Relaxed structures from a DFT study of Ni at the Σ5 (310)[001] symmetric tilt grain boundary in fcc Ag

They can include metastable forms and reference structures, such as a clean host or a free molecule. Learned potentials proposed many of the starting structures, and made any amorphous part.

A slab (Ag159), relaxed in r2SCAN with the first 24 atoms held:
159
Lattice="8.2101 6.4907 0 -8.2101 6.4907 0 0 0 38.35" pbc="T T F"
Ag -5.134 4.865 18.027
Ag -1.029 4.865 18.027
Ag 3.076 4.865 18.027
Ag -1.029 11.356 18.027
Ag -7.186 6.85 18.503
Ag -3.081 6.85 18.503
Ag 1.024 6.85 18.503
Ag 5.129 6.85 18.503
Ag -1.029 2.145 19.806
Ag -3.081 4.26 19.82
Ag 1.024 4.26 19.82
Ag 5.129 4.26 19.82
Ag -5.134 8.635 19.806
Ag -1.029 8.635 19.806
Ag 3.076 8.635 19.806
Ag 1.024 10.751 19.82
Ag -7.186 6.855 21.146
Ag -3.081 6.856 21.146
Ag 1.024 6.856 21.146
Ag 5.129 6.856 21.146
Ag -5.134 4.873 21.617
Ag -1.029 4.873 21.617
Ag 3.076 4.873 21.617
Ag -1.029 11.363 21.617
Ag -1.029 2.33 6.469
Ag -5.135 8.821 6.469
Ag -1.028 8.82 6.47
Ag 3.077 8.821 6.469
Ag -3.082 4.229 7.04
Ag 1.023 4.23 7.039
Ag 5.129 4.229 7.04
Ag 1.024 10.72 7.04
Ag -5.135 6.153 7.585
Ag -1.029 6.153 7.585
Ag 3.076 6.153 7.584
Ag 7.181 6.153 7.585
Ag 1.023 1.571 8.219
Ag -3.082 8.061 8.218
Ag 1.024 8.061 8.218
Ag 5.128 8.061 8.218
Ag -1.029 3.594 8.942
Ag 3.075 3.594 8.942
Ag -1.029 10.084 8.943
Ag 3.076 10.084 8.942
Ag -3.081 5.542 9.577
Ag 1.024 5.542 9.577
Ag 5.129 5.542 9.577
Ag 1.024 12.032 9.577
Ag -1.029 0.987 10.207
Ag -5.135 7.478 10.207
Ag -1.029 7.478 10.207
Ag 3.076 7.477 10.207
Ag -3.081 2.917 10.859
Ag 1.024 2.918 10.859
Ag -3.081 9.408 10.859
Ag 1.025 9.408 10.859
Ag -5.133 4.868 11.516
Ag -1.027 4.868 11.515
Ag 3.077 4.868 11.515
Ag -1.028 11.358 11.515
Ag -7.185 6.818 12.168
Ag -3.081 6.819 12.168
Ag 1.025 6.818 12.168
Ag 5.13 6.818 12.168
Ag -1.027 2.274 12.815
Ag -5.132 8.765 12.815
Ag -1.027 8.764 12.815
Ag 3.078 8.764 12.815
Ag -3.079 4.217 13.462
Ag 1.026 4.216 13.462
Ag 5.131 4.217 13.463
Ag 1.025 10.707 13.462
Ag -5.132 6.169 14.111
Ag -1.026 6.168 14.111
Ag 3.079 6.168 14.11
Ag 7.184 6.168 14.111
Ag 1.025 1.629 14.77
Ag -3.08 8.119 14.77
Ag 1.025 8.119 14.769
Ag 5.131 8.12 14.769
Ag -1.028 3.577 15.417
Ag 3.076 3.577 15.417
Ag -1.029 10.067 15.416
Ag 3.076 10.068 15.417
Ag -3.081 5.499 16.044
Ag 1.024 5.499 16.044
Ag 5.129 5.499 16.045
Ag 1.024 11.99 16.044
Ag -1.028 1.012 16.703
Ag -5.133 7.502 16.703
Ag -1.028 7.502 16.703
Ag 3.076 7.502 16.702
Ag -3.081 2.916 17.391
Ag 1.025 2.917 17.392
Ag -3.08 9.407 17.392
Ag 1.024 9.407 17.391
Ag -3.082 2.924 22.242
Ag 1.026 2.924 22.245
Ag -3.084 9.415 22.245
Ag 1.019 9.416 22.245
Ag -1.029 1.019 22.933
Ag -5.134 7.51 22.933
Ag -1.029 7.51 22.931
Ag 3.075 7.511 22.931
Ag -3.08 5.502 23.603
Ag 1.026 5.503 23.606
Ag 5.131 5.503 23.604
Ag 1.023 11.995 23.606
Ag -1.024 3.583 24.227
Ag 3.08 3.579 24.234
Ag -1.03 10.07 24.233
Ag 3.075 10.074 24.225
Ag 1.026 1.636 24.866
Ag -3.08 8.121 24.864
Ag 1.022 8.125 24.866
Ag 5.129 8.132 24.86
Ag -5.134 6.178 25.532
Ag -1.03 6.179 25.53
Ag 3.078 6.177 25.529
Ag 7.179 6.176 25.529
Ag -3.083 4.229 26.183
Ag 1.026 4.226 26.188
Ag 5.125 4.219 26.192
Ag 1.017 10.716 26.19
Ag -1.029 2.284 26.818
Ag -5.13 8.764 26.834
Ag -1.039 8.765 26.833
Ag 3.071 8.774 26.818
Ag -7.19 6.82 27.473
Ag -3.086 6.824 27.482
Ag 1.02 6.822 27.472
Ag 5.125 6.825 27.459
Ag -5.137 4.891 28.137
Ag -1.034 4.891 28.137
Ag 3.082 4.886 28.137
Ag -1.043 11.374 28.138
Ag 1.022 2.942 28.764
Ag -3.085 2.952 28.76
Ag -3.086 9.412 28.818
Ag 1.016 9.433 28.764
Ag -1.041 1.006 29.384
Ag -5.093 7.5 29.427
Ag -1.078 7.501 29.426
Ag 3.08 7.497 29.384
Ag -3.085 5.505 30.118
Ag 1.013 5.482 30.094
Ag 5.124 5.465 30.111
Ag 1.026 11.973 30.095
Ag -1.046 3.557 30.749
Ag 3.052 3.564 30.718
Ag 3.083 10.049 30.749
Ag -1.015 10.056 30.72
Ag 1.021 1.627 31.283
Ag 1.017 8.118 31.282
Ag 5.124 8.117 31.294
Ag -5.162 6.188 31.849
Ag -1.008 6.188 31.848
Ag 3.07 6.22 31.852
Ag 7.178 6.22 31.853

A slab (Ag159Ni), relaxed in r2SCAN with the first 24 atoms held:
160
Lattice="8.2101 6.4907 0 -8.2101 6.4907 0 0 0 38.35" pbc="T T F"
Ag -5.134 4.865 18.027
Ag -1.029 4.865 18.027
Ag 3.076 4.865 18.027
Ag -1.029 11.356 18.027
Ag -7.186 6.85 18.503
Ag -3.081 6.85 18.503
Ag 1.024 6.85 18.503
Ag 5.129 6.85 18.503
Ag -1.029 2.144 19.806
Ag -3.081 4.26 19.82
Ag 1.024 4.26 19.82
Ag 5.129 4.26 19.82
Ag -5.134 8.636 19.806
Ag -1.029 8.635 19.806
Ag 3.076 8.635 19.806
Ag 1.024 10.751 19.82
Ag -7.186 6.856 21.146
Ag -3.081 6.855 21.146
Ag 1.024 6.855 21.146
Ag 5.129 6.855 21.146
Ag -5.134 4.872 21.617
Ag -1.029 4.872 21.617
Ag 3.076 4.873 21.617
Ag -1.029 11.363 21.617
Ag -1.029 2.331 6.47
Ag -5.134 8.822 6.47
Ag -1.029 8.822 6.47
Ag 3.076 8.822 6.47
Ag -3.082 4.23 7.041
Ag 1.023 4.23 7.041
Ag 5.128 4.23 7.04
Ag 1.023 10.721 7.04
Ag -5.135 6.154 7.585
Ag -1.03 6.154 7.586
Ag 3.076 6.154 7.585
Ag 7.181 6.154 7.585
Ag 1.023 1.571 8.219
Ag -3.082 8.062 8.219
Ag 1.023 8.062 8.219
Ag 5.128 8.062 8.219
Ag -1.03 3.594 8.943
Ag 3.075 3.594 8.943
Ag -1.03 10.085 8.943
Ag 3.075 10.085 8.943
Ag -3.082 5.543 9.578
Ag 1.023 5.543 9.578
Ag 5.128 5.542 9.577
Ag 1.024 12.033 9.577
Ag -1.03 0.987 10.207
Ag -5.135 7.478 10.208
Ag -1.03 7.478 10.207
Ag 3.075 7.478 10.208
Ag -3.081 2.918 10.86
Ag 1.024 2.918 10.86
Ag -3.081 9.409 10.859
Ag 1.024 9.409 10.859
Ag -5.133 4.869 11.516
Ag -1.028 4.868 11.516
Ag 3.077 4.869 11.516
Ag -1.028 11.359 11.516
Ag -7.186 6.819 12.168
Ag -3.081 6.819 12.168
Ag 1.024 6.819 12.168
Ag 5.129 6.819 12.168
Ag -1.027 2.274 12.815
Ag -5.132 8.765 12.816
Ag -1.027 8.765 12.815
Ag 3.078 8.765 12.816
Ag -3.08 4.217 13.463
Ag 1.026 4.217 13.463
Ag 5.13 4.217 13.463
Ag 1.025 10.708 13.463
Ag -5.132 6.169 14.111
Ag -1.027 6.169 14.111
Ag 3.078 6.169 14.111
Ag 7.183 6.169 14.111
Ag 1.025 1.629 14.77
Ag -3.08 8.119 14.771
Ag 1.025 8.119 14.77
Ag 5.13 8.12 14.77
Ag -1.029 3.577 15.417
Ag 3.076 3.577 15.417
Ag -1.029 10.068 15.417
Ag 3.076 10.068 15.417
Ag -3.081 5.499 16.045
Ag 1.024 5.499 16.045
Ag 5.129 5.499 16.045
Ag 1.024 11.989 16.045
Ag -1.029 1.012 16.702
Ag -5.134 7.502 16.703
Ag -1.029 7.503 16.703
Ag 3.076 7.502 16.703
Ag -3.081 2.917 17.392
Ag 1.024 2.917 17.392
Ag -3.081 9.408 17.392
Ag 1.024 9.407 17.392
Ag -3.087 2.924 22.241
Ag 1.026 2.924 22.241
Ag -3.081 9.415 22.245
Ag 1.02 9.415 22.246
Ag -1.03 1.022 22.927
Ag -5.132 7.509 22.935
Ag -1.03 7.508 22.933
Ag 3.073 7.51 22.935
Ag -3.082 5.502 23.604
Ag 1.026 5.502 23.604
Ag 5.128 5.505 23.605
Ag 1.025 11.995 23.605
Ag -1.028 3.583 24.223
Ag 3.078 3.583 24.228
Ag -1.029 10.064 24.238
Ag 3.076 10.073 24.228
Ag 1.024 1.639 24.858
Ag -3.076 8.121 24.87
Ag 1.019 8.121 24.87
Ag 5.129 8.13 24.857
Ag -5.126 6.18 25.539
Ag -1.029 6.174 25.525
Ag 3.067 6.18 25.538
Ag 7.181 6.182 25.519
Ag -3.078 4.235 26.19
Ag 1.016 4.235 26.189
Ag 5.132 4.218 26.178
Ag 1.014 10.709 26.178
Ag -1.032 2.296 26.818
Ag -5.138 8.766 26.813
Ag 3.074 8.766 26.814
Ag -1.032 8.731 26.866
Ag -7.2 6.818 27.456
Ag -3.052 6.831 27.508
Ag 0.985 6.83 27.508
Ag 5.135 6.818 27.457
Ag -5.151 4.871 28.123
Ag 3.084 4.871 28.123
Ag -1.032 11.374 28.118
Ag -1.033 4.949 28.162
Ag -3.053 9.398 28.742
Ag 0.987 9.397 28.741
Ag -3.071 2.95 28.755
Ag 1.005 2.949 28.755
Ag -1.034 0.985 29.384
Ag -5.168 7.483 29.365
Ni -1.034 7.502 29.38
Ag 3.102 7.483 29.365
Ag 5.127 5.431 30.098
Ag -3.083 5.484 30.064
Ag 1.017 5.483 30.065
Ag 1.017 11.922 30.097
Ag 3.059 3.538 30.73
Ag -1.034 3.552 30.74
Ag -1.034 9.968 30.684
Ag 3.083 10.029 30.729
Ag -3.063 8.093 31.196
Ag 0.997 8.093 31.195
Ag 1.005 1.605 31.281
Ag 5.139 8.097 31.281
Ag -1.033 6.275 31.721
Ag -5.136 6.213 31.827
Ag 3.07 6.213 31.827
Ag 7.177 6.161 31.837

A slab (Ag159Ni), relaxed in r2SCAN with the first 24 atoms held:
160
Lattice="8.2101 6.4907 0 -8.2101 6.4907 0 0 0 38.35" pbc="T T F"
Ag -5.134 4.865 18.027
Ag -1.029 4.865 18.027
Ag 3.076 4.865 18.027
Ag -1.029 11.356 18.027
Ag -7.186 6.85 18.503
Ag -3.081 6.85 18.503
Ag 1.024 6.85 18.503
Ag 5.129 6.85 18.503
Ag -1.029 2.144 19.806
Ag -3.081 4.26 19.82
Ag 1.024 4.26 19.82
Ag 5.129 4.26 19.82
Ag -5.134 8.636 19.806
Ag -1.029 8.635 19.806
Ag 3.076 8.635 19.806
Ag 1.024 10.751 19.82
Ag -7.186 6.856 21.146
Ag -3.081 6.855 21.146
Ag 1.024 6.855 21.146
Ag 5.129 6.855 21.146
Ag -5.134 4.872 21.617
Ag -1.029 4.872 21.617
Ag 3.076 4.873 21.617
Ag -1.029 11.363 21.617
Ag -1.03 2.331 6.471
Ag -5.135 8.821 6.471
Ag -1.03 8.821 6.471
Ag 3.075 8.822 6.471
Ag -3.082 4.23 7.041
Ag 1.023 4.23 7.041
Ag 5.128 4.23 7.042
Ag 1.022 10.72 7.041
Ag -5.135 6.154 7.586
Ag -1.03 6.154 7.586
Ag 3.075 6.154 7.586
Ag 7.18 6.154 7.586
Ag 1.022 1.571 8.219
Ag -3.083 8.061 8.22
Ag 1.022 8.062 8.22
Ag 5.127 8.062 8.219
Ag -1.03 3.594 8.943
Ag 3.075 3.594 8.944
Ag -1.03 10.085 8.943
Ag 3.075 10.085 8.943
Ag -3.082 5.542 9.578
Ag 1.023 5.542 9.578
Ag 5.128 5.543 9.578
Ag 1.023 12.033 9.578
Ag -1.03 0.987 10.208
Ag -5.135 7.478 10.208
Ag -1.03 7.478 10.208
Ag 3.075 7.478 10.208
Ag -3.082 2.918 10.86
Ag 1.023 2.918 10.86
Ag -3.082 9.409 10.86
Ag 1.023 9.409 10.86
Ag -5.134 4.868 11.516
Ag -1.028 4.868 11.516
Ag 3.077 4.868 11.517
Ag -1.029 11.359 11.517
Ag -7.186 6.819 12.168
Ag -3.081 6.819 12.168
Ag 1.024 6.819 12.168
Ag 5.129 6.819 12.169
Ag -1.028 2.274 12.816
Ag -5.133 8.765 12.816
Ag -1.028 8.765 12.816
Ag 3.077 8.765 12.816
Ag -3.08 4.217 13.463
Ag 1.025 4.217 13.463
Ag 5.13 4.217 13.464
Ag 1.025 10.708 13.463
Ag -5.132 6.169 14.111
Ag -1.028 6.169 14.111
Ag 3.078 6.168 14.111
Ag 7.183 6.169 14.112
Ag 1.025 1.629 14.77
Ag -3.081 8.119 14.771
Ag 1.024 8.12 14.77
Ag 5.13 8.12 14.771
Ag -1.029 3.577 15.418
Ag 3.076 3.577 15.418
Ag -1.029 10.068 15.418
Ag 3.076 10.068 15.418
Ag -3.082 5.499 16.045
Ag 1.023 5.499 16.044
Ag 5.128 5.499 16.044
Ag 1.024 11.99 16.044
Ag -1.029 1.012 16.703
Ag -5.134 7.503 16.703
Ag -1.029 7.503 16.703
Ag 3.076 7.503 16.703
Ag -3.081 2.917 17.393
Ag 1.023 2.917 17.392
Ag -3.081 9.407 17.392
Ag 1.024 9.407 17.392
Ag -3.083 2.924 22.245
Ag 1.023 2.924 22.244
Ag -3.083 9.413 22.244
Ag 1.021 9.414 22.243
Ag -1.03 1.018 22.934
Ag -5.134 7.508 22.932
Ag -1.03 7.508 22.932
Ag 3.076 7.51 22.934
Ag -3.081 5.504 23.603
Ag 1.027 5.502 23.606
Ag 5.129 5.503 23.605
Ag 1.022 11.993 23.606
Ag -1.024 3.583 24.226
Ag 3.079 3.578 24.228
Ag -1.029 10.068 24.227
Ag 3.073 10.074 24.225
Ag 1.026 1.634 24.863
Ag -3.081 8.121 24.867
Ag 1.022 8.125 24.863
Ag 5.128 8.125 24.867
Ag -5.137 6.177 25.532
Ag -1.027 6.176 25.532
Ag 3.077 6.175 25.534
Ag 7.178 6.175 25.535
Ag -3.083 4.231 26.176
Ag 1.036 4.224 26.192
Ag 5.126 4.219 26.179
Ag 1.006 10.715 26.192
Ag -1.026 2.282 26.812
Ag -5.135 8.764 26.829
Ag -1.034 8.764 26.829
Ag 3.067 8.772 26.811
Ag -7.197 6.813 27.477
Ag -3.086 6.82 27.484
Ag 1.026 6.814 27.476
Ag 5.125 6.809 27.478
Ag -5.154 4.885 28.134
Ag -1.017 4.886 28.133
Ag 3.103 4.886 28.16
Ag -1.065 11.376 28.16
Ag -3.085 2.964 28.729
Ag 1.027 2.939 28.772
Ag 1.013 9.43 28.772
Ag -3.086 9.462 28.774
Ag -1.06 0.977 29.367
Ag -5.146 7.473 29.396
Ag -1.025 7.472 29.395
Ag 3.1 7.468 29.368
Ni 5.124 5.485 29.912
Ag -3.086 5.447 30.118
Ag 1.065 5.446 30.146
Ag 0.975 11.937 30.146
Ag 3.151 3.539 30.719
Ag -1.023 3.552 30.73
Ag -1.113 10.029 30.719
Ag 3.061 10.043 30.73
Ag 5.125 8.137 31.217
Ag 0.979 1.586 31.274
Ag -3.085 8.069 31.299
Ag 1.061 8.076 31.274
Ag 3.325 6.104 31.747
Ag 6.925 6.103 31.746
Ag -5.153 6.201 31.858
Ag -1.018 6.201 31.858

A slab (Ag159Ni, net moment 0.1 μB), relaxed in r2SCAN with the first 24 atoms held:
160
Lattice="8.2101 6.4907 0 -8.2101 6.4907 0 0 0 38.35" pbc="T T F"
Ag -5.134 4.865 18.027
Ag -1.029 4.865 18.027
Ag 3.076 4.865 18.027
Ag -1.029 11.356 18.027
Ag -7.186 6.85 18.503
Ag -3.081 6.85 18.503
Ag 1.024 6.85 18.503
Ag 5.129 6.85 18.503
Ag -1.029 2.144 19.806
Ag -3.081 4.26 19.82
Ag 1.024 4.26 19.82
Ag 5.129 4.26 19.82
Ag -5.134 8.636 19.806
Ag -1.029 8.635 19.806
Ag 3.076 8.635 19.806
Ag 1.024 10.751 19.82
Ag -7.186 6.856 21.146
Ag -3.081 6.855 21.146
Ag 1.024 6.855 21.146
Ag 5.129 6.855 21.146
Ag -5.134 4.872 21.617
Ag -1.029 4.872 21.617
Ag 3.076 4.873 21.617
Ag -1.029 11.363 21.617
Ag -1.03 2.332 6.47
Ag -5.135 8.822 6.47
Ag -1.03 8.823 6.47
Ag 3.076 8.822 6.47
Ag -3.083 4.231 7.04
Ag 1.022 4.231 7.041
Ag 5.127 4.231 7.041
Ag 1.023 10.722 7.041
Ag -5.135 6.155 7.586
Ag -1.03 6.155 7.585
Ag 3.075 6.155 7.585
Ag 7.18 6.155 7.585
Ag 1.022 1.572 8.219
Ag -3.083 8.063 8.219
Ag 1.022 8.063 8.219
Ag 5.127 8.063 8.219
Ag -1.03 3.595 8.943
Ag 3.075 3.595 8.943
Ag -1.03 10.086 8.943
Ag 3.075 10.085 8.943
Ag -3.082 5.543 9.578
Ag 1.023 5.543 9.578
Ag 5.128 5.543 9.578
Ag 1.023 12.034 9.578
Ag -1.03 0.988 10.207
Ag -5.135 7.479 10.208
Ag -1.03 7.479 10.207
Ag 3.075 7.479 10.208
Ag -3.082 2.919 10.86
Ag 1.023 2.919 10.86
Ag -3.082 9.409 10.86
Ag 1.023 9.409 10.86
Ag -5.133 4.869 11.516
Ag -1.028 4.869 11.516
Ag 3.076 4.869 11.516
Ag -1.028 11.36 11.516
Ag -7.186 6.82 12.168
Ag -3.081 6.82 12.168
Ag 1.024 6.82 12.168
Ag 5.129 6.82 12.168
Ag -1.028 2.275 12.815
Ag -5.133 8.766 12.816
Ag -1.028 8.765 12.816
Ag 3.077 8.766 12.815
Ag -3.08 4.218 13.463
Ag 1.025 4.218 13.463
Ag 5.13 4.218 13.463
Ag 1.025 10.709 13.463
Ag -5.132 6.169 14.111
Ag -1.027 6.169 14.111
Ag 3.078 6.169 14.111
Ag 7.183 6.169 14.111
Ag 1.025 1.629 14.77
Ag -3.081 8.12 14.77
Ag 1.025 8.12 14.77
Ag 5.13 8.12 14.77
Ag -1.029 3.578 15.417
Ag 3.076 3.577 15.417
Ag -1.029 10.068 15.417
Ag 3.076 10.068 15.417
Ag -3.082 5.5 16.045
Ag 1.023 5.499 16.045
Ag 5.129 5.499 16.045
Ag 1.023 11.99 16.045
Ag -1.029 1.012 16.702
Ag -5.134 7.503 16.703
Ag -1.029 7.503 16.703
Ag 3.076 7.503 16.703
Ag -3.082 2.917 17.392
Ag 1.024 2.917 17.392
Ag -3.081 9.407 17.392
Ag 1.024 9.407 17.392
Ag -3.08 2.923 22.245
Ag 1.02 2.923 22.244
Ag -3.086 9.415 22.242
Ag 1.026 9.415 22.242
Ag -1.029 1.015 22.936
Ag -5.136 7.508 22.934
Ag -1.029 7.512 22.93
Ag 3.078 7.509 22.934
Ag -3.079 5.504 23.606
Ag 1.022 5.503 23.606
Ag 5.128 5.503 23.603
Ag 1.026 11.994 23.603
Ag -1.028 3.577 24.232
Ag 3.07 3.58 24.227
Ag -1.028 10.076 24.222
Ag 3.084 10.071 24.227
Ag 1.02 1.631 24.869
Ag -3.086 8.13 24.858
Ag 1.029 8.13 24.859
Ag 5.133 8.122 24.868
Ag -5.133 6.177 25.534
Ag -1.029 6.18 25.526
Ag 3.074 6.177 25.534
Ag 7.18 6.173 25.542
Ag -3.076 4.221 26.191
Ag 1.014 4.221 26.19
Ag 5.115 4.23 26.179
Ag 1.032 10.721 26.179
Ag -1.031 2.264 26.837
Ag -5.147 8.772 26.826
Ag -1.031 8.778 26.797
Ag 3.083 8.772 26.826
Ag -7.18 6.812 27.493
Ag -3.086 6.827 27.462
Ag 1.021 6.828 27.462
Ag 5.115 6.811 27.493
Ag -1.033 4.895 28.134
Ag -1.032 11.38 28.138
Ag -5.116 4.884 28.151
Ag 3.05 4.884 28.151
Ag -3.082 9.447 28.74
Ag 1.016 9.447 28.741
Ag -3.066 2.939 28.786
Ag 1.001 2.939 28.786
Ag -1.033 0.955 29.411
Ag -5.125 7.507 29.401
Ag -1.033 7.534 29.37
Ag 3.06 7.506 29.401
Ag -3.057 5.506 30.105
Ag 0.991 5.505 30.106
Ag 5.09 5.37 30.152
Ag 1.055 11.861 30.153
Ni -1.034 10.053 30.416
Ag 2.999 3.544 30.784
Ag -1.033 3.556 30.764
Ag 3.145 10.035 30.784
Ag 0.972 1.544 31.294
Ag 5.173 8.035 31.294
Ag -2.979 8.28 31.276
Ag 0.915 8.278 31.276
Ag 7.177 5.959 31.8
Ag -5.06 6.284 31.853
Ag -1.033 6.261 31.856
Ag 2.996 6.282 31.853

A slab (Ag160Ni, net moment 0.9 μB), relaxed in r2SCAN with the first 24 atoms held:
161
Lattice="8.2101 6.4907 0 -8.2101 6.4907 0 0 0 38.35" pbc="T T F"
Ag -5.134 4.865 18.027
Ag -1.029 4.865 18.027
Ag 3.076 4.865 18.027
Ag -1.029 11.356 18.027
Ag -7.186 6.85 18.503
Ag -3.081 6.85 18.503
Ag 1.024 6.85 18.503
Ag 5.129 6.85 18.503
Ag -1.029 2.144 19.806
Ag -3.081 4.26 19.82
Ag 1.024 4.26 19.82
Ag 5.129 4.26 19.82
Ag -5.134 8.636 19.806
Ag -1.029 8.635 19.806
Ag 3.076 8.635 19.806
Ag 1.024 10.751 19.82
Ag -7.186 6.856 21.146
Ag -3.081 6.855 21.146
Ag 1.024 6.855 21.146
Ag 5.129 6.855 21.146
Ag -5.134 4.872 21.617
Ag -1.029 4.872 21.617
Ag 3.076 4.873 21.617
Ag -1.029 11.363 21.617
Ni -7.188 6.825 6.242
Ag -0.908 2.226 6.458
Ag -5.257 8.715 6.455
Ag -1.036 8.824 6.455
Ag 3.082 8.826 6.457
Ag 1.021 10.744 6.947
Ag -3.009 4.172 7.018
Ag 1.023 4.249 7.04
Ag 5.054 4.17 7.016
Ag -5.063 6.094 7.558
Ag 7.107 6.092 7.553
Ag -1.031 6.165 7.584
Ag 3.077 6.166 7.583
Ag -3.099 8.062 8.206
Ag 1.022 8.082 8.203
Ag 5.144 8.061 8.206
Ag 1.024 1.642 8.412
Ag -1.031 3.599 8.947
Ag 3.078 3.599 8.946
Ag -1.036 10.071 8.925
Ag 3.08 10.07 8.927
Ag -3.077 5.532 9.566
Ag 1.023 5.548 9.574
Ag 5.124 5.532 9.565
Ag 1.023 12.015 9.558
Ag -1.053 0.973 10.224
Ag -5.112 7.463 10.226
Ag -1.034 7.476 10.203
Ag 3.079 7.475 10.203
Ag 1.022 9.406 10.844
Ag -3.081 2.915 10.861
Ag 1.025 2.94 10.907
Ag -3.082 9.406 10.862
Ag -5.132 4.86 11.503
Ag -1.031 4.874 11.525
Ag 3.08 4.874 11.525
Ag -1.03 11.35 11.504
Ag -7.186 6.815 12.162
Ag -3.077 6.816 12.172
Ag 1.025 6.819 12.165
Ag 5.126 6.814 12.169
Ag -1.032 2.273 12.825
Ag -5.128 8.765 12.825
Ag -1.024 8.762 12.812
Ag 3.074 8.763 12.812
Ag -3.083 4.216 13.466
Ag 1.025 4.224 13.477
Ag 5.134 4.215 13.465
Ag 1.025 10.706 13.454
Ag -5.134 6.166 14.103
Ag -1.028 6.171 14.117
Ag 3.079 6.171 14.117
Ag 7.184 6.166 14.102
Ag 1.025 1.629 14.77
Ag -3.079 8.119 14.772
Ag 1.025 8.119 14.771
Ag 5.127 8.119 14.772
Ag -1.03 3.576 15.42
Ag 3.079 3.576 15.421
Ag -1.026 10.068 15.416
Ag 3.073 10.067 15.415
Ag -3.084 5.498 16.044
Ag 1.024 5.5 16.049
Ag 5.131 5.499 16.044
Ag 1.024 11.989 16.041
Ag -1.028 1.007 16.698
Ag -5.134 7.499 16.699
Ag -1.028 7.504 16.707
Ag 3.077 7.503 16.706
Ag -3.081 2.916 17.394
Ag 1.024 2.915 17.395
Ag -3.08 9.407 17.394
Ag 1.024 9.408 17.393
Ag -3.084 2.923 22.245
Ag 1.023 2.924 22.244
Ag -3.082 9.414 22.244
Ag 1.022 9.414 22.245
Ag -1.029 1.019 22.932
Ag -5.134 7.509 22.932
Ag -1.029 7.509 22.932
Ag 3.075 7.508 22.933
Ag -3.08 5.503 23.604
Ag 1.024 5.502 23.604
Ag 5.13 5.502 23.604
Ag 1.025 11.993 23.605
Ag -1.027 3.581 24.226
Ag 3.078 3.58 24.226
Ag -1.027 10.071 24.227
Ag 3.077 10.071 24.227
Ag 1.025 1.634 24.862
Ag -3.08 8.125 24.863
Ag 1.025 8.125 24.864
Ag 5.129 8.125 24.863
Ag -5.133 6.177 25.531
Ag -1.028 6.177 25.532
Ag 3.076 6.177 25.532
Ag 7.181 6.177 25.531
Ag -3.082 4.224 26.186
Ag 1.023 4.224 26.185
Ag 5.127 4.224 26.185
Ag 1.022 10.715 26.186
Ag -1.031 2.278 26.822
Ag -5.136 8.769 26.822
Ag -1.031 8.768 26.823
Ag 3.075 8.768 26.823
Ag -7.189 6.821 27.476
Ag -3.084 6.821 27.476
Ag 1.021 6.821 27.477
Ag 5.125 6.82 27.477
Ag -5.137 4.887 28.139
Ag -1.032 4.887 28.139
Ag 3.073 4.887 28.14
Ag -1.033 11.377 28.139
Ag -3.085 2.95 28.768
Ag 1.021 2.95 28.768
Ag -3.085 9.441 28.768
Ag 1.02 9.44 28.769
Ag -1.032 1.001 29.396
Ag -5.137 7.493 29.395
Ag -1.032 7.492 29.397
Ag 3.073 7.492 29.397
Ag -3.084 5.469 30.124
Ag 1.02 5.469 30.125
Ag 5.125 5.468 30.125
Ag 1.021 11.959 30.123
Ag -1.032 3.56 30.759
Ag 3.072 3.56 30.76
Ag -1.033 10.051 30.76
Ag 3.072 10.05 30.76
Ag 1.021 1.634 31.298
Ag -3.085 8.126 31.299
Ag 1.021 8.126 31.3
Ag 5.126 8.125 31.299
Ag -5.137 6.229 31.869
Ag -1.032 6.229 31.872
Ag 3.072 6.229 31.872
Ag 7.179 6.227 31.87
